Relaxed surfaces of TiZrTe3 (P-31c)

Miller indices refer to the conventional cell with roughly a = 6.8 Å, c = 13.3 Å. A slab's termination, or an adsorbate's site, needn't be the most stable one. Unless it was free, the lattice is the bulk crystal's, which may come from another functional.

A (0001) slab (24 Te, 8 Ti and 8 Zr atoms), relaxed in r2SCAN+rVV10:
40
Lattice="6.8914 0 0 0 11.9187 0 0 0 27.9391" pbc="T T F"
Ti 3.427 1.985 7.97
Te 5.887 1.947 8.918
Te 2.311 4.159 8.933
Te 5.721 5.958 8.962
Te 2.358 7.91 8.964
Te 5.751 9.954 8.972
Te 2.216 11.795 8.965
Zr 0.027 7.949 10.647
Zr 3.471 2.003 10.682
Ti 3.549 6.07 10.723
Ti 6.824 11.841 10.727
Zr 6.878 4.052 10.804
Zr 3.501 9.808 10.81
Te 1.126 1.901 12.4
Te 4.65 0.018 12.454
Te 4.546 4.044 12.463
Te 1.261 6.01 12.47
Te 4.681 7.868 12.543
Te 1.112 9.948 12.479
Ti 0.034 3.967 13.944
Ti 3.462 9.927 13.994
Te 5.706 1.908 15.395
Te 2.235 0.051 15.469
Te 2.384 3.989 15.46
Te 5.738 5.978 15.484
Te 2.37 7.861 15.539
Te 5.842 10.003 15.475
Zr 6.887 3.848 17.128
Zr 3.51 10.011 17.135
Ti 6.838 0.11 17.216
Ti 3.564 5.883 17.212
Zr 3.469 1.989 17.291
Zr 0.024 7.963 17.257
Te 1.138 1.951 18.974
Te 4.636 3.995 18.966
Te 1.281 5.836 18.973
Te 4.501 7.907 19.021
Te 1.186 10.119 19.005
Te 4.667 11.917 18.976
Ti 0.07 7.945 19.969

A (0001) slab (24 Te, 8 Ti and 8 Zr atoms), relaxed in r2SCAN+rVV10 with the first 20 atoms held:
40
Lattice="6.8914 0 0 0 11.9187 0 0 0 26.4534" pbc="T T F"
Zr 3.456 1.995 10.639
Zr 0.01 7.954 10.639
Ti 0.02 0 10.735
Ti 3.466 5.959 10.735
Zr 0.031 3.964 10.83
Zr 3.476 9.924 10.83
Te 4.677 0.053 12.472
Te 1.185 1.902 12.484
Te 4.545 4.004 12.479
Te 1.231 6.013 12.472
Te 4.631 7.862 12.484
Te 1.099 9.963 12.479
Ti 0.026 3.973 13.97
Ti 3.471 9.932 13.97
Te 2.266 0.053 15.467
Te 5.758 1.902 15.455
Te 2.398 4.004 15.46
Te 5.711 6.013 15.467
Te 2.312 7.862 15.455
Te 5.843 9.963 15.46
Ti 3.455 1.984 7.937
Ti 0.01 7.943 7.937
Te 5.904 1.944 8.905
Te 2.272 4.126 8.899
Te 5.664 5.838 8.917
Te 2.459 7.903 8.905
Te 5.718 10.086 8.899
Te 2.218 11.798 8.917
Zr 0.027 3.965 17.151
Ti 3.473 5.957 17.225
Zr 3.473 9.925 17.151
Ti 0.027 11.916 17.225
Zr 3.476 1.995 17.302
Zr 0.03 7.954 17.302
Te 1.125 1.934 18.931
Te 4.612 4.051 18.936
Te 1.254 5.938 18.927
Te 4.571 7.893 18.931
Te 1.166 10.01 18.936
Te 4.699 11.897 18.927

A (11-22) slab (48 Te, 16 Ti and 16 Zr atoms), relaxed in r2SCAN+rVV10 with the first 40 atoms held:
80
Lattice="11.9187 0 0 0 14.6695 0 0 0 25.8869" pbc="T T F"
Ti 9.932 4.479 10.539
Ti 7.946 11.814 10.539
Te 6.013 6.856 11.809
Te 11.865 14.19 11.809
Te 1.902 6.867 11.856
Te 9.963 6.912 11.929
Te 4.057 14.202 11.856
Te 7.915 14.247 11.929
Zr 9.924 1.713 12.023
Zr 7.954 9.047 12.023
Zr 1.995 1.535 12.095
Ti 5.959 1.624 12.059
Zr 3.964 8.869 12.095
Ti 0 8.958 12.059
Te 4.004 3.67 12.189
Te 1.955 11.005 12.189
Te 0.053 3.726 12.308
Te 7.862 3.715 12.262
Te 10.016 11.05 12.262
Te 5.906 11.061 12.308
Ti 3.973 6.103 13.578
Ti 1.986 13.437 13.578
Te 5.906 1.144 14.848
Te 0.053 8.479 14.848
Te 10.016 1.156 14.895
Te 7.862 8.49 14.895
Te 1.955 1.201 14.968
Te 4.004 8.535 14.968
Ti 0 3.247 15.098
Zr 7.954 3.158 15.134
Zr 3.964 3.336 15.062
Zr 9.924 10.493 15.134
Ti 5.959 10.582 15.098
Zr 1.995 10.671 15.062
Te 9.963 5.293 15.228
Te 7.915 12.628 15.228
Te 1.902 5.338 15.301
Te 6.013 5.35 15.348
Te 4.057 12.673 15.301
Te 11.865 12.684 15.348
Te 4.001 5.694 8.049
Te 1.959 13.03 8.046
Te 7.962 5.378 8.64
Te 9.916 12.711 8.64
Te 0.03 5.32 8.696
Te 5.93 12.654 8.696
Te 1.78 1.982 9.049
Te 4.179 9.318 9.049
Te 9.946 2.037 9.093
Te 6.093 2.12 9.066
Te 7.933 9.373 9.093
Te 11.785 9.457 9.066
Zr 4.017 0.127 9.195
Ti 6.03 7.321 9.215
Zr 9.97 7.285 9.215
Zr 1.942 7.463 9.195
Zr 7.909 14.619 9.215
Ti 11.848 14.653 9.215
Ti 3.886 3.447 9.566
Ti 2.073 10.784 9.566
Ti 7.955 0.363 16.734
Ti 9.922 7.698 16.734
Te 4.019 2.742 17.926
Ti 5.807 4.825 17.926
Zr 10.033 4.878 17.947
Te 1.941 10.076 17.926
Ti 0.152 12.158 17.925
Zr 7.845 12.212 17.947
Te 0.048 2.755 17.999
Zr 2.045 4.81 17.982
Te 5.911 10.088 17.998
Zr 3.915 12.143 17.982
Te 7.885 2.852 18.067
Te 9.993 10.187 18.067
Te 7.93 6.72 18.501
Te 0.041 6.878 18.491
Te 9.948 14.054 18.501
Te 5.918 14.213 18.491
Te 4.056 6.539 18.952
Te 1.903 13.871 18.953

A (11-20) slab (48 Te, 16 Ti and 16 Zr atoms), relaxed in r2SCAN+rVV10:
80
Lattice="11.9187 0 0 0 12.9391 0 0 0 30.0763" pbc="T T F"
Te 9.768 1.644 7.531
Te 2.151 8.114 7.531
Te 11.832 4.842 8.573
Te 0.086 11.312 8.573
Te 7.789 4.941 8.694
Te 4.13 11.411 8.694
Ti 9.871 3.242 9.709
Ti 2.048 9.712 9.709
Zr 10.18 0.173 9.82
Zr 1.738 6.643 9.82
Zr 9.899 6.324 10.04
Zr 2.02 12.794 10.04
Ti 5.6 -0.001 10.366
Ti 6.318 6.469 10.366
Te 7.81 1.569 10.892
Te 3.849 1.925 10.935
Te 4.109 8.039 10.892
Te 8.07 8.394 10.935
Te 0.088 1.836 11.052
Te 11.83 8.306 11.052
Te 1.926 4.804 12.12
Te 9.993 11.273 12.12
Te 6.057 4.609 12.235
Te 9.934 4.656 12.249
Te 1.985 11.125 12.249
Te 5.861 11.079 12.235
Ti 0.078 0.017 13.309
Zr 3.954 0.117 13.272
Ti 11.84 6.487 13.309
Zr 7.965 6.586 13.272
Ti 3.931 3.287 13.38
Zr 4.041 6.388 13.355
Ti 7.988 9.756 13.38
Zr 7.878 12.858 13.355
Te 9.95 1.728 14.337
Te 1.969 8.198 14.337
Te 1.895 1.754 14.497
Te 10.023 8.223 14.497
Te 5.965 1.752 14.577
Te 5.954 8.221 14.577
Te 0.005 4.746 15.502
Te 11.913 11.215 15.502
Te 7.855 4.744 15.582
Te 4.064 11.213 15.582
Te 3.99 4.769 15.742
Te 7.928 11.239 15.742
Zr 10 0.109 16.724
Ti 9.89 3.211 16.699
Zr 1.918 6.579 16.724
Ti 2.029 9.68 16.699
Ti 5.881 0.011 16.77
Zr 9.913 6.381 16.808
Ti 6.038 6.48 16.77
Zr 2.005 12.85 16.808
Te 3.974 1.842 17.83
Te 0.098 1.888 17.845
Te 7.944 8.311 17.83
Te 11.821 8.357 17.845
Te 7.885 1.694 17.96
Te 4.034 8.163 17.96
Te 6.048 4.661 19.027
Te 5.871 11.131 19.027
Te 9.808 4.573 19.145
Te 2.111 11.042 19.145
Te 1.851 4.928 19.187
Te 10.068 11.398 19.187
Ti 0.359 0.029 19.713
Ti 11.56 6.498 19.713
Zr 3.939 0.173 20.04
Zr 7.979 6.642 20.04
Zr 4.221 6.324 20.26
Zr 7.698 12.793 20.26
Ti 3.911 3.255 20.37
Ti 8.007 9.724 20.37
Te 1.83 1.556 21.385
Te 10.089 8.026 21.385
Te 5.873 1.655 21.506
Te 6.046 8.125 21.506
Te 3.809 4.853 22.548
Te 8.11 11.322 22.548
